Relaxed point defects in PdGe (Pnma)

Each is one defect in a periodic cell, named by the atoms that it adds and removes. Nearby atoms may have rearranged, and its site needn't be the most stable one. Unless it was free, the lattice is the bulk crystal's, which may come from another functional.

One interstitial B atom (BGe32Pd32), relaxed in LDA with the lattice free:
65
Lattice="5.7137 7.0576 6.175 5.7376 7.0576 -6.197 -5.7137 7.0576 -6.175" pbc="T T T"
Ge 1.145 14.907 -8.863
Ge 1.072 11.467 -8.792
Pd -2.868 9.726 -8.107
Pd 2.875 9.745 -8.103
Pd 2.875 13.189 -8.103
Pd 2.878 16.729 -8.121
Pd 0.007 9.678 -7.359
Pd 0.007 13.255 -7.359
Ge 3.956 7.959 -6.695
Ge -1.748 11.467 -6.683
Ge 3.956 14.974 -6.695
Ge 3.935 18.524 -6.712
Ge -1.814 8.002 -6.648
Ge 3.951 11.467 -6.632
Ge 1.836 9.704 -5.683
Ge 1.836 13.229 -5.683
Pd 5.784 7.933 -5.048
Pd 0.054 7.958 -4.982
Pd 0.068 11.467 -5.014
Pd 5.784 15 -5.048
Pd 5.751 18.524 -5.028
Pd 5.773 11.467 -4.95
Pd -2.783 7.919 -4.276
Pd 2.906 7.921 -4.26
Pd 2.906 15.012 -4.26
Pd 2.932 11.467 -4.242
Ge -1.032 6.167 -3.561
Ge 4.674 6.171 -3.602
Ge -1.03 9.713 -3.579
Ge 4.668 9.653 -3.603
Ge 4.668 13.28 -3.603
Ge 4.674 16.762 -3.602
Ge 6.859 15.084 -2.688
Ge 1.092 4.409 -2.598
Ge 1.054 7.902 -2.59
Ge 1.1 11.467 -2.6
Ge 6.865 11.467 -2.62
Ge 1.054 15.031 -2.59
Pd 2.846 6.15 -1.932
Pd 2.823 9.619 -1.938
Pd 2.823 13.315 -1.938
Pd 8.592 13.262 -1.946
Pd 5.707 9.429 -1.233
Pd -0.024 9.71 -1.194
Pd -0.023 13.223 -1.194
Pd 5.707 13.504 -1.233
Pd -0.017 2.685 -1.14
Pd -0.017 6.134 -1.14
B 5.659 11.467 -0.903
Ge 3.9 7.874 -0.473
Ge 3.661 11.467 -0.502
Ge 1.817 2.657 0.496
Ge 1.817 6.161 0.496
Ge 1.777 9.696 0.488
Ge 7.551 9.677 0.453
Ge 1.777 13.237 0.488
Ge 7.551 13.257 0.453
Pd 5.768 7.918 1.193
Pd 5.779 11.467 1.183
Pd 2.922 4.409 1.905
Pd 2.931 7.957 1.899
Pd 2.898 11.467 1.914
Pd 8.626 11.467 1.876
Ge 4.683 6.163 2.596
Ge 4.681 9.709 2.614
